Relaxed crystal structures

CeMn2Ga2C (P4/mmm), relaxed in r2SCAN:
{"group": "P4/mmm", "cell": {"a": 4.107, "c": 5.573}, "sites": [["Ce", "1a", 0, 0, 0], ["Mn", "2e", 0, 0.5, 0.5], ["Ga", "2h", 0.5, 0.5, 0.2205], ["C", "1b", 0, 0, 0.5]]}

CeCr2Si2C (P4/mmm), relaxed in r2SCAN:
{"group": "P4/mmm", "cell": {"a": 3.979, "c": 5.407}, "sites": [["Ce", "1a", 0, 0, 0], ["Cr", "2e", 0, 0.5, 0.5], ["Si", "2h", 0.5, 0.5, 0.2199], ["C", "1b", 0, 0, 0.5]]}

ThMo2Si2C (P4/mmm), relaxed in r2SCAN:
{"group": "P4/mmm", "cell": {"a": 4.232, "c": 5.364}, "sites": [["Th", "1a", 0, 0, 0], ["Mo", "2e", 0, 0.5, 0.5], ["Si", "2h", 0.5, 0.5, 0.2211], ["C", "1b", 0, 0, 0.5]]}

UCr2Si2C (P4/mmm), relaxed in r2SCAN:
{"group": "P4/mmm", "cell": {"a": 3.99, "c": 5.127}, "sites": [["U", "1a", 0, 0, 0], ["Cr", "2e", 0, 0.5, 0.5], ["Si", "2h", 0.5, 0.5, 0.2273], ["C", "1b", 0, 0, 0.5]]}

ThV2Si2C (P4/mmm), relaxed in r2SCAN:
{"group": "P4/mmm", "cell": {"a": 4.087, "c": 5.431}, "sites": [["Th", "1a", 0, 0, 0], ["V", "2e", 0, 0.5, 0.5], ["Si", "2h", 0.5, 0.5, 0.2224], ["C", "1b", 0, 0, 0.5]]}

LuV2Si2C (P4/mmm), relaxed in r2SCAN:
{"group": "P4/mmm", "cell": {"a": 3.996, "c": 5.306}, "sites": [["Lu", "1a", 0, 0, 0], ["V", "2e", 0, 0.5, 0.5], ["Si", "2h", 0.5, 0.5, 0.2195], ["C", "1b", 0, 0, 0.5]]}

ThTi2Si2C (P4/mmm), relaxed in r2SCAN:
{"group": "P4/mmm", "cell": {"a": 4.181, "c": 5.661}, "sites": [["Th", "1a", 0, 0, 0], ["Ti", "2e", 0, 0.5, 0.5], ["Si", "2h", 0.5, 0.5, 0.2077], ["C", "1b", 0, 0, 0.5]]}

PaTi2Si2C (P4/mmm), relaxed in r2SCAN:
{"group": "P4/mmm", "cell": {"a": 4.134, "c": 5.51}, "sites": [["Pa", "1a", 0, 0, 0], ["Ti", "2e", 0, 0.5, 0.5], ["Si", "2h", 0.5, 0.5, 0.2055], ["C", "1b", 0, 0, 0.5]]}

ThTi2Ge2C (P4/mmm), relaxed in r2SCAN:
{"group": "P4/mmm", "cell": {"a": 4.2, "c": 5.793}, "sites": [["Th", "1a", 0, 0, 0], ["Ti", "2e", 0, 0.5, 0.5], ["Ge", "2h", 0.5, 0.5, 0.2117], ["C", "1b", 0, 0, 0.5]]}

CeTi2Si2C (P4/mmm), relaxed in r2SCAN:
{"group": "P4/mmm", "cell": {"a": 4.171, "c": 5.677}, "sites": [["Ce", "1a", 0, 0, 0], ["Ti", "2e", 0, 0.5, 0.5], ["Si", "2h", 0.5, 0.5, 0.2081], ["C", "1b", 0, 0, 0.5]]}

YTi2Si2C (P4/mmm), relaxed in r2SCAN:
{"group": "P4/mmm", "cell": {"a": 4.127, "c": 5.657}, "sites": [["Y", "1a", 0, 0, 0], ["Ti", "2e", 0, 0.5, 0.5], ["Si", "2h", 0.5, 0.5, 0.2062], ["C", "1b", 0, 0, 0.5]]}

ThTi2Si2C (P4/mmm), relaxed in PBE:
{"group": "P4/mmm", "cell": {"a": 4.186, "c": 5.658}, "sites": [["Th", "1a", 0, 0, 0], ["Ti", "2e", 0, 0.5, 0.5], ["Si", "2h", 0.5, 0.5, 0.2083], ["C", "1b", 0, 0, 0.5]]}

CeTi2Si2C (P4/mmm), relaxed in PBE:
{"group": "P4/mmm", "cell": {"a": 4.165, "c": 5.656}, "sites": [["Ce", "1a", 0, 0, 0], ["Ti", "2e", 0, 0.5, 0.5], ["Si", "2h", 0.5, 0.5, 0.2071], ["C", "1b", 0, 0, 0.5]]}

ThTi2Si2C (Pmma), relaxed in r2SCAN:
{"group": "Pmma", "cell": {"a": 4.257, "b": 4.202, "c": 11.156}, "sites": [["Th", "2e", 0.25, 0, 0.3366], ["Ti", "2e", 0.25, 0, 0.91], ["Ti", "2f", 0.25, 0.5, 0.1001], ["Si", "2f", 0.25, 0.5, 0.7603], ["Si", "2f", 0.25, 0.5, 0.5467], ["C", "2e", 0.25, 0, 0.102]]}

ThTi2Si2C (Pmmn), relaxed in r2SCAN:
{"group": "Pmmn", "origin": 2, "cell": {"a": 3.798, "b": 14.012, "c": 3.95}, "sites": [["Th", "2a", 0.25, 0.25, 0.2311], ["Ti", "4e", 0.25, 0.5025, 0.7568], ["Si", "4e", 0.25, 0.6229, 0.2523], ["C", "2b", 0.25, 0.75, 0.2908]]}
